Relaxed structures from a DFT study of interstitial Mo inside the layer in free-standing monolayer 2H-MoS2

They can include metastable forms and reference structures, such as a clean host or a free molecule. Learned potentials proposed many of the starting structures, and made any amorphous part.

A slab (Mo37S72, charge +2), relaxed in rev-vdW-DF2:
109
Lattice="19.0201 0 0 -9.5101 16.4719 0 0 0 19" pbc="T T F"
S 0.001 2.208 7.793
S -7.597 15.368 7.793
S 7.6 15.369 7.793
S 6.361 1.843 7.929
S 9.511 1.839 7.929
S 12.661 1.843 7.929
S 4.777 4.587 7.929
S 7.934 4.581 7.929
S 11.089 4.581 7.929
S 14.246 4.587 7.929
S -1.624 4.665 7.937
S 1.627 4.665 7.937
S -3.179 7.345 7.926
S 3.181 7.345 7.926
S 6.348 7.317 7.929
S 9.511 7.313 7.929
S 12.674 7.318 7.929
S 0.001 7.353 7.925
S -4.738 10.047 7.926
S 4.741 10.047 7.926
S 7.927 10.043 7.929
S 11.096 10.043 7.929
S -1.579 10.07 7.928
S 1.582 10.07 7.928
S -6.282 12.733 7.937
S 6.284 12.733 7.937
S -3.142 12.797 7.926
S 0.001 12.807 7.928
S 3.144 12.797 7.925
S -4.657 15.548 7.937
S 4.659 15.548 7.937
S -1.559 15.554 7.926
S 1.561 15.554 7.926
S 3.192 1.843 7.955
S 15.83 1.843 7.955
S 9.511 12.788 7.955
Mo 0.002 0.001 8.406
Mo 6.392 0.009 9.502
Mo 9.511 0.008 9.502
Mo 12.631 0.01 9.502
Mo -1.595 2.836 9.5
Mo 1.598 2.836 9.5
Mo 4.777 2.758 9.501
Mo 7.935 2.755 9.502
Mo 11.087 2.755 9.502
Mo 14.245 2.758 9.501
Mo 0.001 5.544 9.501
Mo 3.204 5.531 9.502
Mo 6.354 5.494 9.502
Mo 9.511 5.491 9.502
Mo 12.669 5.495 9.502
Mo 15.818 5.531 9.502
Mo -1.586 8.249 9.502
Mo 1.589 8.249 9.502
Mo 4.762 8.233 9.502
Mo 7.93 8.224 9.502
Mo 11.093 8.224 9.502
Mo 14.26 8.233 9.502
Mo 6.324 10.934 9.502
Mo 12.699 10.934 9.502
Mo -3.159 10.974 9.502
Mo 0.001 10.982 9.502
Mo 3.162 10.974 9.502
Mo 9.511 10.957 9.501
Mo -7.852 13.672 9.5
Mo -4.708 13.701 9.502
Mo -1.572 13.723 9.502
Mo 1.574 13.723 9.502
Mo 4.71 13.701 9.502
Mo 7.854 13.673 9.5
Mo -6.255 16.438 9.5
Mo 6.258 16.438 9.5
Mo 0.002 0.001 10.593
S 3.192 1.843 11.047
S 15.831 1.843 11.047
S 9.511 12.788 11.047
S 6.36 1.843 11.075
S 9.511 1.839 11.075
S 12.662 1.843 11.075
S 4.777 4.587 11.074
S 7.934 4.58 11.075
S 11.089 4.581 11.075
S 14.246 4.587 11.075
S -1.624 4.665 11.065
S 1.626 4.664 11.065
S -3.178 7.345 11.078
S 3.181 7.345 11.078
S 6.348 7.317 11.075
S 9.511 7.313 11.075
S 12.675 7.318 11.075
S 0.001 7.352 11.078
S -4.739 10.047 11.078
S 4.741 10.047 11.078
S 7.927 10.044 11.075
S 11.095 10.044 11.075
S -1.579 10.069 11.076
S 1.582 10.069 11.076
S -6.283 12.733 11.066
S 6.285 12.734 11.065
S -3.142 12.797 11.079
S 0.001 12.807 11.076
S 3.145 12.797 11.078
S -4.658 15.548 11.066
S 4.66 15.548 11.065
S -1.559 15.555 11.078
S 1.561 15.555 11.078
S 0.001 2.208 11.207
S -7.598 15.369 11.207
S 7.601 15.37 11.207

A slab (Mo82S162, charge +2), relaxed in r2SCAN+rVV10:
244
Lattice="28.5506 0 0 -14.2753 24.7256 0 0 0 19" pbc="T T F"
S 0 2.205 7.817
S -12.365 23.623 7.817
S 12.366 23.623 7.817
S 6.38 1.847 7.943
S 9.539 1.84 7.942
S 12.697 1.837 7.941
S 15.855 1.837 7.941
S 19.012 1.84 7.942
S 22.172 1.847 7.943
S 4.79 4.601 7.943
S 7.954 4.592 7.942
S 11.115 4.586 7.941
S 14.276 4.584 7.941
S 17.436 4.586 7.941
S 20.598 4.592 7.942
S 23.762 4.601 7.943
S 6.363 7.341 7.942
S 9.529 7.333 7.941
S 12.694 7.329 7.941
S 15.858 7.329 7.941
S 19.023 7.333 7.941
S 22.189 7.342 7.942
S -3.193 7.372 7.94
S 0 7.376 7.939
S 3.194 7.372 7.94
S -4.769 10.091 7.94
S -1.59 10.097 7.941
S 1.591 10.097 7.941
S 4.77 10.091 7.94
S 7.939 10.077 7.941
S 11.108 10.071 7.941
S 14.276 10.069 7.941
S 17.444 10.071 7.941
S 20.612 10.078 7.941
S -6.345 12.821 7.94
S -3.173 12.828 7.941
S 0.001 12.831 7.941
S 3.174 12.828 7.941
S 6.346 12.82 7.94
S 9.518 12.812 7.941
S 12.69 12.807 7.941
S 15.862 12.807 7.941
S 19.034 12.812 7.941
S 11.099 15.545 7.942
S 14.276 15.542 7.942
S 17.452 15.545 7.942
S -7.92 15.55 7.94
S -4.752 15.564 7.941
S -1.584 15.569 7.941
S 1.585 15.569 7.941
S 4.754 15.563 7.941
S 7.921 15.55 7.94
S -9.488 18.274 7.94
S -6.326 18.3 7.941
S -3.163 18.311 7.941
S 0 18.314 7.941
S 3.164 18.311 7.941
S 6.327 18.3 7.941
S 9.489 18.274 7.94
S 12.686 18.278 7.943
S 15.866 18.278 7.943
S -7.887 21.038 7.939
S 7.888 21.038 7.938
S -4.736 21.055 7.941
S -1.579 21.061 7.941
S 1.58 21.061 7.941
S 4.737 21.055 7.941
S -6.294 23.806 7.94
S -3.151 23.811 7.94
S 0 23.811 7.94
S 3.152 23.811 7.94
S 6.295 23.806 7.94
S 3.201 1.848 7.968
S 25.35 1.848 7.968
S -1.63 4.683 7.951
S 1.631 4.683 7.951
S -11.035 20.972 7.951
S 11.036 20.973 7.951
S 14.276 21.03 7.968
S -9.404 23.797 7.951
S 9.405 23.797 7.951
Mo 0.001 0 8.415
Mo 6.415 0.007 9.5
Mo 9.549 0.005 9.499
Mo 12.699 0.004 9.499
Mo 15.853 0.005 9.499
Mo 19.003 0.005 9.499
Mo 22.137 0.007 9.5
Mo 4.79 2.765 9.5
Mo 7.957 2.761 9.499
Mo 11.117 2.756 9.499
Mo 14.276 2.754 9.499
Mo 17.435 2.756 9.499
Mo 20.594 2.761 9.499
Mo 23.762 2.765 9.5
Mo -1.607 2.852 9.5
Mo 1.608 2.852 9.5
Mo 6.369 5.511 9.499
Mo 9.533 5.504 9.499
Mo 12.695 5.5 9.499
Mo 15.857 5.5 9.499
Mo 19.018 5.504 9.499
Mo 22.182 5.511 9.499
Mo 0 5.564 9.5
Mo 3.214 5.552 9.5
Mo 25.338 5.552 9.5
Mo 7.945 8.25 9.499
Mo 11.111 8.244 9.499
Mo 14.276 8.242 9.499
Mo 17.441 8.244 9.499
Mo 20.607 8.25 9.499
Mo -1.594 8.273 9.499
Mo 1.595 8.273 9.499
Mo 4.779 8.267 9.499
Mo 23.773 8.267 9.499
Mo -3.178 11.002 9.499
Mo 0.001 11.004 9.499
Mo 3.179 11.002 9.499
Mo 6.353 10.995 9.499
Mo 9.523 10.986 9.499
Mo 12.692 10.982 9.499
Mo 15.86 10.982 9.499
Mo 19.029 10.986 9.499
Mo 22.199 10.996 9.499
Mo -4.759 13.736 9.499
Mo -1.586 13.741 9.499
Mo 1.587 13.741 9.499
Mo 4.76 13.736 9.499
Mo 7.93 13.727 9.499
Mo 11.104 13.721 9.499
Mo 14.276 13.718 9.499
Mo 17.448 13.721 9.499
Mo 20.622 13.727 9.499
Mo -6.337 16.472 9.499
Mo -3.168 16.482 9.499
Mo 0.001 16.484 9.499
Mo 3.169 16.481 9.499
Mo 6.338 16.472 9.499
Mo 9.506 16.454 9.499
Mo 12.688 16.455 9.499
Mo 15.864 16.455 9.499
Mo 19.046 16.454 9.499
Mo -7.907 19.209 9.499
Mo -4.745 19.224 9.499
Mo -1.582 19.23 9.499
Mo 1.583 19.229 9.499
Mo 4.746 19.224 9.499
Mo 7.908 19.209 9.499
Mo 11.075 19.167 9.5
Mo 14.276 19.196 9.5
Mo 17.477 19.167 9.5
Mo -12.609 21.908 9.5
Mo -9.457 21.944 9.5
Mo 9.458 21.944 9.5
Mo 12.61 21.908 9.5
Mo -6.313 21.97 9.499
Mo -3.158 21.978 9.499
Mo 0 21.979 9.499
Mo 3.159 21.978 9.499
Mo 6.314 21.97 9.499
Mo -11.002 24.692 9.5
Mo 11.003 24.692 9.5
Mo 0.001 0 10.586
S 3.201 1.848 11.032
S 25.35 1.848 11.032
S -1.63 4.683 11.048
S 1.631 4.683 11.048
S -11.035 20.972 11.048
S 11.036 20.972 11.048
S 14.276 21.029 11.032
S -9.404 23.797 11.048
S 9.405 23.797 11.048
S 6.38 1.847 11.056
S 9.54 1.84 11.057
S 12.697 1.837 11.057
S 15.854 1.837 11.057
S 19.012 1.84 11.057
S 22.172 1.848 11.056
S 4.79 4.601 11.056
S 7.954 4.592 11.057
S 11.115 4.586 11.057
S 14.276 4.584 11.057
S 17.436 4.586 11.057
S 20.598 4.592 11.057
S 23.762 4.601 11.056
S 6.363 7.342 11.057
S 9.529 7.333 11.057
S 12.694 7.329 11.057
S 15.858 7.329 11.057
S 19.022 7.333 11.057
S 22.188 7.342 11.057
S -3.194 7.372 11.059
S 0 7.377 11.06
S 3.194 7.372 11.059
S -4.769 10.091 11.058
S -1.59 10.097 11.057
S 1.591 10.097 11.057
S 4.77 10.091 11.058
S 7.939 10.078 11.057
S 11.108 10.071 11.057
S 14.276 10.069 11.057
S 17.444 10.071 11.057
S 20.612 10.078 11.057
S -6.345 12.821 11.058
S -3.173 12.828 11.057
S 0.001 12.831 11.057
S 3.174 12.828 11.057
S 6.346 12.82 11.058
S 9.518 12.812 11.057
S 12.69 12.807 11.057
S 15.862 12.807 11.057
S 19.034 12.812 11.057
S 7.921 15.55 11.058
S 11.099 15.545 11.057
S 14.276 15.542 11.057
S 17.452 15.545 11.057
S -7.92 15.55 11.058
S -4.752 15.564 11.057
S -1.584 15.569 11.057
S 1.585 15.569 11.057
S 4.753 15.563 11.057
S -9.487 18.274 11.059
S -6.326 18.3 11.057
S -3.163 18.311 11.057
S 0 18.314 11.057
S 3.164 18.311 11.057
S 6.327 18.3 11.057
S 9.488 18.274 11.059
S 12.686 18.277 11.056
S 15.866 18.277 11.056
S -7.887 21.038 11.06
S 7.888 21.038 11.06
S -4.736 21.055 11.057
S -1.579 21.061 11.057
S 1.58 21.06 11.057
S 4.737 21.055 11.057
S -6.293 23.806 11.059
S -3.151 23.811 11.058
S 0 23.811 11.058
S 3.152 23.811 11.058
S 6.294 23.806 11.059
S 0 2.206 11.183
S -12.365 23.623 11.183
S 12.366 23.623 11.183

A slab (Mo37S72, charge +1, net moment 1 μB), relaxed in rev-vdW-DF2:
109
Lattice="19.0201 0 0 -9.5101 16.4719 0 0 0 19" pbc="T T F"
S 0 2.2 7.763
S -7.606 15.371 7.762
S 7.609 15.374 7.763
S 6.355 1.839 7.931
S 9.51 1.836 7.932
S 12.665 1.839 7.931
S 4.77 4.585 7.931
S 7.931 4.579 7.931
S 11.09 4.579 7.931
S 14.25 4.585 7.931
S -1.617 4.655 7.937
S 1.618 4.654 7.938
S -3.176 7.342 7.927
S 3.178 7.343 7.928
S 6.345 7.318 7.932
S 9.51 7.314 7.931
S 12.676 7.318 7.932
S 0.001 7.351 7.926
S -4.739 10.049 7.927
S 4.741 10.05 7.928
S 7.925 10.049 7.931
S 11.096 10.049 7.931
S -1.58 10.069 7.928
S 1.581 10.069 7.929
S -6.288 12.744 7.936
S 6.29 12.745 7.937
S -3.144 12.797 7.925
S 0.001 12.806 7.928
S 3.145 12.797 7.926
S -4.67 15.546 7.937
S 4.672 15.547 7.937
S -1.562 15.553 7.927
S 1.564 15.553 7.927
S 3.184 1.839 7.958
S 15.836 1.839 7.958
S 9.51 12.795 7.958
Mo 0.003 0.002 8.404
Mo 6.385 0.004 9.501
Mo 9.511 0.003 9.502
Mo 12.636 0.004 9.501
Mo -1.594 2.827 9.501
Mo 1.593 2.827 9.501
Mo 4.772 2.755 9.502
Mo 7.932 2.752 9.502
Mo 11.088 2.752 9.502
Mo 14.248 2.756 9.501
Mo 0.001 5.541 9.502
Mo 3.196 5.528 9.502
Mo 6.35 5.493 9.502
Mo 9.51 5.491 9.502
Mo 12.671 5.494 9.502
Mo 15.825 5.528 9.502
Mo -1.586 8.249 9.502
Mo 1.587 8.249 9.502
Mo 4.758 8.235 9.502
Mo 7.928 8.227 9.502
Mo 11.093 8.227 9.502
Mo 14.263 8.235 9.502
Mo 6.322 10.941 9.502
Mo 12.7 10.941 9.501
Mo -3.159 10.974 9.501
Mo 0.001 10.982 9.501
Mo 3.16 10.974 9.502
Mo 9.511 10.961 9.501
Mo -7.859 13.678 9.5
Mo -4.711 13.702 9.501
Mo -1.573 13.722 9.501
Mo 1.574 13.722 9.501
Mo 4.712 13.702 9.501
Mo 7.861 13.68 9.501
Mo -6.266 16.438 9.5
Mo 6.267 16.44 9.501
Mo 0.003 0.002 10.594
S 3.183 1.838 11.044
S 15.836 1.839 11.044
S 9.511 12.795 11.044
S 6.355 1.838 11.072
S 9.51 1.835 11.072
S 12.665 1.839 11.073
S 4.77 4.584 11.073
S 7.931 4.579 11.073
S 11.09 4.579 11.073
S 14.251 4.585 11.073
S -1.617 4.654 11.066
S 1.618 4.653 11.066
S -3.176 7.343 11.076
S 3.177 7.343 11.077
S 6.345 7.318 11.073
S 9.511 7.315 11.073
S 12.676 7.319 11.072
S 0 7.351 11.078
S -4.739 10.05 11.076
S 7.926 10.049 11.073
S 11.096 10.049 11.072
S -1.58 10.069 11.074
S 1.581 10.07 11.075
S 4.741 10.05 11.076
S -6.288 12.744 11.065
S 6.29 12.745 11.065
S -3.144 12.797 11.077
S 0.001 12.807 11.074
S 3.146 12.798 11.077
S -4.671 15.546 11.065
S 4.673 15.547 11.065
S -1.563 15.552 11.076
S 1.564 15.553 11.076
S 0 2.199 11.238
S -7.606 15.372 11.237
S 7.609 15.375 11.237

A slab (Mo82S162, charge +1, net moment 1 μB), relaxed in r2SCAN+rVV10:
244
Lattice="28.5506 0 0 -14.2753 24.7256 0 0 0 19" pbc="T T F"
S -0.001 2.198 7.786
S -12.373 23.626 7.784
S 12.376 23.629 7.786
S 6.372 1.842 7.944
S 9.535 1.838 7.943
S 12.695 1.835 7.943
S 15.856 1.835 7.943
S 19.016 1.835 7.944
S 22.179 1.843 7.944
S 4.782 4.598 7.945
S 7.948 4.589 7.944
S 11.112 4.584 7.943
S 14.275 4.582 7.943
S 17.439 4.584 7.943
S 20.603 4.589 7.944
S 23.77 4.598 7.944
S 6.359 7.338 7.943
S 9.526 7.331 7.943
S 12.692 7.328 7.943
S 15.859 7.328 7.943
S 19.025 7.331 7.943
S 22.194 7.339 7.944
S -3.189 7.368 7.941
S 0.001 7.373 7.94
S 3.19 7.368 7.942
S -4.766 10.09 7.942
S -1.59 10.095 7.944
S 1.589 10.096 7.942
S 4.766 10.09 7.942
S 7.936 10.077 7.943
S 11.106 10.072 7.943
S 14.275 10.07 7.943
S 17.445 10.072 7.943
S 20.614 10.077 7.943
S -6.344 12.821 7.943
S -3.173 12.828 7.943
S 0 12.83 7.943
S 3.173 12.828 7.943
S 6.344 12.821 7.943
S 9.517 12.814 7.943
S 12.689 12.811 7.943
S 15.862 12.811 7.943
S 19.034 12.814 7.943
S 14.276 15.548 7.944
S 17.451 15.55 7.943
S -7.921 15.553 7.942
S -4.752 15.564 7.943
S -1.584 15.569 7.943
S 1.584 15.569 7.943
S 4.752 15.564 7.943
S 7.921 15.553 7.942
S 11.098 15.551 7.944
S -9.489 18.28 7.941
S -6.326 18.302 7.942
S -3.164 18.31 7.943
S 0 18.313 7.943
S 3.164 18.31 7.943
S 6.328 18.301 7.944
S 9.49 18.28 7.942
S 12.685 18.286 7.944
S 15.867 18.286 7.944
S -11.042 20.985 7.95
S -7.89 21.04 7.939
S 7.892 21.04 7.94
S -4.737 21.053 7.942
S -1.58 21.059 7.943
S 1.58 21.059 7.943
S 4.738 21.055 7.944
S -9.419 23.796 7.95
S -6.3 23.804 7.941
S -3.154 23.809 7.942
S 0 23.809 7.943
S 3.154 23.809 7.942
S 6.301 23.804 7.941
S 3.194 1.844 7.971
S 25.356 1.845 7.97
S -1.622 4.671 7.951
S 1.623 4.67 7.951
S 11.044 20.986 7.951
S 14.276 21.037 7.97
S 9.422 23.797 7.951
Mo 0.003 0.002 8.414
Mo 6.406 0.002 9.5
Mo 9.544 0.003 9.5
Mo 12.697 0.002 9.5
Mo 15.853 0.002 9.5
Mo 19.007 0.001 9.5
Mo 22.146 0.002 9.5
Mo -1.604 2.841 9.5
Mo 1.603 2.84 9.5
Mo 4.784 2.762 9.5
Mo 7.952 2.757 9.5
Mo 11.114 2.753 9.501
Mo 14.275 2.752 9.501
Mo 17.437 2.753 9.501
Mo 20.599 2.757 9.5
Mo 23.767 2.763 9.5
Mo -3.204 5.547 9.501
Mo 3.205 5.547 9.501
Mo 6.364 5.508 9.501
Mo 9.529 5.502 9.501
Mo 12.693 5.498 9.501
Mo 15.857 5.498 9.501
Mo 19.022 5.502 9.5
Mo 22.187 5.508 9.5
Mo 0.001 5.559 9.501
Mo 7.941 8.249 9.501
Mo 11.108 8.243 9.501
Mo 14.275 8.242 9.501
Mo 17.442 8.243 9.501
Mo 20.61 8.249 9.501
Mo -4.773 8.265 9.5
Mo -1.592 8.273 9.501
Mo 1.593 8.273 9.501
Mo 4.774 8.264 9.501
Mo -6.351 10.995 9.5
Mo -3.177 11.002 9.5
Mo 0 11.005 9.5
Mo 3.177 11.002 9.5
Mo 6.351 10.995 9.5
Mo 9.521 10.987 9.501
Mo 12.69 10.984 9.501
Mo 15.86 10.984 9.501
Mo 19.03 10.987 9.501
Mo -7.929 13.728 9.5
Mo -4.758 13.737 9.5
Mo -1.586 13.741 9.5
Mo 1.586 13.741 9.5
Mo 4.758 13.737 9.5
Mo 7.929 13.728 9.5
Mo 11.102 13.724 9.501
Mo 14.275 13.722 9.5
Mo 17.448 13.724 9.501
Mo -9.505 16.459 9.5
Mo -6.336 16.473 9.5
Mo -3.168 16.481 9.5
Mo 0 16.484 9.5
Mo 3.168 16.481 9.5
Mo 6.336 16.473 9.5
Mo 9.504 16.459 9.5
Mo 12.687 16.461 9.5
Mo 15.864 16.461 9.5
Mo -11.073 19.177 9.5
Mo -7.907 19.21 9.5
Mo -4.745 19.223 9.5
Mo -1.582 19.229 9.5
Mo 1.582 19.229 9.5
Mo 4.745 19.223 9.5
Mo 7.908 19.211 9.501
Mo 11.075 19.178 9.5
Mo 14.276 19.201 9.5
Mo -12.617 21.917 9.5
Mo -9.461 21.947 9.5
Mo 9.463 21.947 9.5
Mo 12.619 21.918 9.5
Mo -6.315 21.969 9.5
Mo -3.159 21.976 9.5
Mo 0 21.978 9.5
Mo 3.159 21.976 9.5
Mo 6.316 21.969 9.5
Mo -11.014 24.694 9.5
Mo 11.016 24.695 9.5
Mo 0.003 0.002 10.588
S 3.194 1.844 11.03
S 25.356 1.845 11.03
S -11.042 20.985 11.049
S 11.044 20.987 11.05
S 14.276 21.037 11.03
S -9.42 23.796 11.049
S 9.422 23.797 11.049
S 6.372 1.842 11.056
S 9.534 1.838 11.058
S 12.695 1.835 11.058
S 15.856 1.835 11.058
S 19.016 1.836 11.056
S 22.179 1.842 11.056
S 4.782 4.597 11.057
S 7.948 4.589 11.057
S 11.112 4.584 11.058
S 14.275 4.582 11.058
S 17.439 4.584 11.058
S 20.603 4.589 11.057
S 23.77 4.598 11.057
S -1.622 4.67 11.05
S 1.623 4.67 11.05
S 6.359 7.338 11.058
S 9.526 7.331 11.058
S 12.692 7.328 11.058
S 15.859 7.328 11.058
S 19.025 7.331 11.058
S 22.194 7.339 11.056
S -3.189 7.368 11.06
S 0 7.373 11.061
S 3.19 7.368 11.06
S -4.766 10.09 11.059
S -1.59 10.095 11.057
S 1.589 10.096 11.059
S 4.766 10.09 11.059
S 7.936 10.077 11.058
S 11.106 10.072 11.058
S 14.275 10.07 11.058
S 17.445 10.072 11.058
S 20.614 10.077 11.058
S -6.344 12.821 11.058
S -3.173 12.828 11.058
S 0 12.83 11.058
S 3.173 12.828 11.058
S 6.344 12.821 11.058
S 9.517 12.814 11.058
S 12.689 12.811 11.058
S 15.862 12.811 11.058
S 19.034 12.814 11.058
S 14.276 15.548 11.057
S 17.451 15.55 11.058
S -7.921 15.553 11.059
S -4.752 15.564 11.058
S -1.584 15.569 11.058
S 1.584 15.569 11.058
S 4.752 15.564 11.058
S 7.921 15.553 11.059
S 11.098 15.551 11.056
S -9.489 18.28 11.059
S -6.326 18.302 11.059
S -3.164 18.31 11.058
S 0 18.313 11.058
S 3.164 18.31 11.058
S 6.328 18.301 11.057
S 9.49 18.281 11.06
S 12.685 18.286 11.056
S 15.867 18.286 11.056
S -7.89 21.04 11.06
S 7.892 21.04 11.061
S -4.737 21.053 11.059
S -1.58 21.059 11.058
S 1.58 21.059 11.058
S 4.737 21.055 11.057
S -6.3 23.804 11.059
S -3.154 23.809 11.059
S 0 23.809 11.058
S 3.154 23.809 11.059
S 6.301 23.804 11.059
S -0.001 2.197 11.216
S -12.372 23.626 11.215
S 12.376 23.629 11.215

A slab (Mo37S72), relaxed in rev-vdW-DF2:
109
Lattice="19.0201 0 0 -9.5101 16.4719 0 0 0 19" pbc="T T F"
S 0 2.189 7.731
S -7.615 15.377 7.729
S 7.616 15.377 7.73
S 6.351 1.835 7.932
S 9.51 1.833 7.932
S 12.67 1.835 7.932
S -1.61 4.642 7.938
S 1.611 4.641 7.938
S 4.765 4.582 7.932
S 7.929 4.578 7.932
S 11.092 4.578 7.932
S 14.256 4.582 7.932
S -3.173 7.339 7.928
S 0.001 7.348 7.926
S 3.174 7.339 7.929
S 6.343 7.319 7.933
S 9.51 7.317 7.932
S 12.678 7.319 7.933
S -4.74 10.053 7.928
S -1.58 10.068 7.928
S 1.581 10.069 7.929
S 4.741 10.053 7.928
S 7.925 10.055 7.932
S 11.096 10.055 7.932
S -6.295 12.756 7.937
S -3.146 12.797 7.925
S 0.001 12.806 7.928
S 3.147 12.798 7.926
S 6.296 12.756 7.938
S -4.684 15.546 7.937
S 4.686 15.546 7.937
S -1.566 15.551 7.927
S 1.567 15.551 7.927
S 3.177 1.834 7.961
S 15.844 1.834 7.96
S 9.51 12.803 7.961
Mo 0.001 0 8.401
Mo 6.379 -0.001 9.5
Mo 9.511 -0.001 9.5
Mo 12.642 -0.001 9.5
Mo 7.93 2.749 9.501
Mo 11.091 2.75 9.501
Mo -1.59 2.815 9.501
Mo 1.59 2.815 9.501
Mo 4.768 2.752 9.501
Mo 14.253 2.752 9.501
Mo -3.188 5.524 9.501
Mo 0.001 5.537 9.501
Mo 3.189 5.524 9.502
Mo 6.347 5.493 9.501
Mo 9.511 5.49 9.501
Mo 12.674 5.493 9.501
Mo -4.754 8.236 9.501
Mo -1.584 8.249 9.501
Mo 1.585 8.249 9.501
Mo 4.755 8.236 9.502
Mo 7.927 8.23 9.501
Mo 11.094 8.23 9.501
Mo -6.32 10.949 9.501
Mo 6.321 10.949 9.501
Mo -3.158 10.975 9.5
Mo 0.001 10.981 9.501
Mo 3.159 10.975 9.501
Mo 9.511 10.967 9.501
Mo -7.866 13.687 9.501
Mo -4.714 13.703 9.5
Mo -1.574 13.72 9.5
Mo 1.574 13.72 9.5
Mo 4.715 13.703 9.501
Mo 7.867 13.687 9.501
Mo -6.276 16.441 9.5
Mo 6.277 16.442 9.5
Mo 0.001 -0.001 10.599
S 3.177 1.833 11.041
S 15.844 1.834 11.041
S 9.511 12.804 11.041
S 6.351 1.834 11.07
S 9.51 1.833 11.069
S 12.67 1.835 11.07
S -1.61 4.641 11.065
S 1.611 4.641 11.065
S 4.765 4.582 11.07
S 7.929 4.577 11.07
S 11.092 4.577 11.07
S 14.256 4.582 11.07
S -3.174 7.34 11.074
S 0 7.348 11.076
S 3.174 7.34 11.074
S 6.343 7.319 11.07
S 9.511 7.317 11.07
S 12.678 7.319 11.069
S -4.74 10.053 11.074
S -1.58 10.069 11.073
S 1.581 10.069 11.074
S 4.741 10.053 11.074
S 7.925 10.055 11.07
S 11.097 10.055 11.07
S -6.295 12.756 11.064
S -3.146 12.798 11.075
S 0 12.806 11.073
S 3.147 12.798 11.076
S 6.296 12.756 11.065
S -4.684 15.545 11.064
S 4.686 15.546 11.064
S -1.566 15.551 11.073
S 1.567 15.551 11.073
S 0 2.188 11.271
S -7.613 15.377 11.27
S 7.615 15.379 11.271
